Relaxed surfaces of MoAl2O6 (P42/mnm)

Miller indices refer to the conventional cell with roughly a = 4.5 Å, c = 8.6 Å. A slab's termination, or an adsorbate's site, needn't be the most stable one. Unless it was free, the lattice is the bulk crystal's, which may come from another functional.

A (110) slab (16 Al, 8 Mo and 48 O atoms), relaxed in r2SCAN:
72
Lattice="6.3451 0 0 0 8.5716 0 0 0 27.9683" pbc="T T F"
O 0 0 7.153
O 3.173 2.791 8.012
O 3.173 5.781 8.012
Mo 0 0 8.833
O 1.188 4.286 9.048
Mo 3.173 4.286 8.952
O 5.157 4.286 9.048
O 1.263 1.467 9.099
O 5.082 1.467 9.099
O 1.263 7.105 9.099
O 5.082 7.105 9.099
Al 3.173 1.55 9.441
Al 0 2.878 9.393
Al 0 5.693 9.393
Al 3.173 7.021 9.441
O 3.173 0 10.297
O 3.173 2.953 10.517
O 3.173 5.618 10.517
O 0 0 11.091
O 0 2.915 11.176
O 0 5.657 11.176
Al 0 1.376 12.228
Al 0 7.196 12.228
Al 3.173 2.886 12.33
Al 3.173 5.686 12.33
O 1.926 1.411 12.36
O 4.419 1.411 12.36
O 1.926 7.161 12.36
O 4.419 7.161 12.36
Mo 3.173 0 12.506
O 1.931 4.286 12.524
O 4.414 4.286 12.524
Mo 0 4.286 12.606
O 0 0 13.618
O 0 2.761 13.63
O 0 5.811 13.63
O 3.173 2.761 14.339
O 3.173 5.811 14.339
O 3.173 0 14.35
O 1.241 4.286 15.444
Mo 3.173 4.286 15.362
O 5.104 4.286 15.444
Mo 0 0 15.463
O 1.246 1.411 15.608
O 5.099 1.411 15.608
Al 0 2.886 15.638
Al 0 5.686 15.638
O 1.246 7.161 15.608
O 5.099 7.161 15.608
Al 3.173 1.376 15.74
Al 3.173 7.196 15.74
O 3.173 2.915 16.792
O 3.173 5.657 16.792
O 3.173 0 16.877
O 0 2.953 17.451
O 0 5.618 17.451
O 0 0 17.671
Al 0 1.55 18.527
Al 0 7.021 18.527
Al 3.173 2.878 18.575
Al 3.173 5.693 18.575
O 1.91 1.467 18.869
O 4.435 1.467 18.869
O 1.985 4.286 18.921
O 4.36 4.286 18.921
O 1.91 7.105 18.869
O 4.435 7.105 18.869
Mo 0 4.286 19.016
Mo 3.173 0 19.135
O 0 2.791 19.957
O 0 5.781 19.957
O 3.173 0 20.816

A (211) slab (24 Al, 12 Mo and 72 O atoms), relaxed in r2SCAN:
108
Lattice="9.6749 0 0 4.1613 9.1288 0 0 0 27.9238" pbc="T T F"
O 12.669 8.333 7.137
O 3.682 4.085 7.635
O 10.209 7.866 8.094
O 4.404 1.543 8.266
O 6.515 3.123 8.279
Mo 11.951 8.029 8.619
Al 5.369 0.208 8.812
Mo 4.841 3.272 8.769
Al 2.461 4.669 8.833
O 3.094 6.309 8.915
O 7.062 0.74 9.03
O 10.434 4.708 9.199
O 5.472 5.135 9.535
O 1.832 0.71 9.701
O 13.525 8.514 9.739
Al 4.606 6.736 9.929
Al 7.241 2.287 9.953
O 3.196 3.596 9.994
O 7.972 3.905 10.224
O 8.647 8.696 10.191
O 6.34 7.249 10.286
O 5.583 2.481 10.542
Al 6.975 5.487 10.527
Al 9.863 0.892 10.685
O 11.086 7.494 10.769
O 10.431 2.674 10.918
Mo 9.735 4.477 10.918
O 8.737 6.073 10.943
Mo 6.921 9.014 10.946
O 8.232 1.402 11.183
O 3.982 6.338 11.542
Al 9.499 7.792 11.607
O 3.386 1.55 11.679
Al 2.564 3.23 11.65
O 11.35 4.94 11.712
O 1.104 0.066 11.985
O 6.443 5.18 12.204
Al 11.963 6.761 12.163
O 5.934 0.405 12.289
Al 5.06 2.14 12.269
O 4.168 3.771 12.496
O 7.782 8.094 12.471
O 9.051 4.061 12.78
O 12.569 8.407 12.919
O 6.729 2.66 13.03
Mo 7.559 0.953 13.074
O 10.297 6.96 13.1
Mo 4.765 5.486 13.171
O 1.851 2.889 13.4
Al 7.426 4.342 13.643
O 5.431 7.21 13.641
O 9.265 1.498 13.69
Al 4.612 8.904 13.734
O 3.09 5.884 13.779
O 4.504 1.68 14.145
O 8.004 6.065 14.234
Al 7.143 7.789 14.19
O 2.163 0.354 14.282
Al 9.843 3.222 14.281
O 5.743 4.675 14.524
O 6.972 0.604 14.824
Mo 2.83 2.078 14.753
O 10.54 4.904 14.894
Mo 9.71 6.611 14.85
O 8.862 8.285 15.005
O 8.218 3.503 15.144
O 3.426 3.793 15.428
O 3.973 8.599 15.453
O 11.335 7.159 15.635
O 1.151 2.383 15.719
Al 2.535 5.424 15.654
Al 5.306 0.803 15.761
O 6.49 7.498 15.938
O 5.919 2.624 16.212
O 4.208 6.014 16.244
Al 5.03 4.334 16.274
Al 11.931 8.9 16.316
O 3.612 1.226 16.382
O 9.037 6.162 16.741
O 8.532 1.491 16.981
Mo 7.534 3.087 17.006
O 6.838 4.89 17.005
Mo 4.835 7.679 16.978
O 6.183 0.07 17.155
Al 7.406 6.672 17.239
Al 10.294 2.077 17.397
O 11.686 5.083 17.382
O 1.254 0.315 17.637
O 9.297 3.659 17.699
O 12.784 7.997 17.733
O 4.398 3.968 17.93
Al 2.988 0.828 17.995
Al 10.028 5.276 17.971
O 5.762 6.854 18.223
O 7.905 8.179 18.185
O 2.122 2.429 18.389
O 6.835 2.856 18.724
O 10.207 6.824 18.894
O 4.5 1.255 19.009
Al 5.133 2.895 19.091
Al 11.9 7.355 19.111
Mo 2.753 4.292 19.155
Mo 9.479 8.664 19.305
O 10.754 4.441 19.645
O 3.191 6.021 19.658
O 11.222 8.827 19.83
O 3.912 3.479 20.289
O 8.761 8.36 20.787
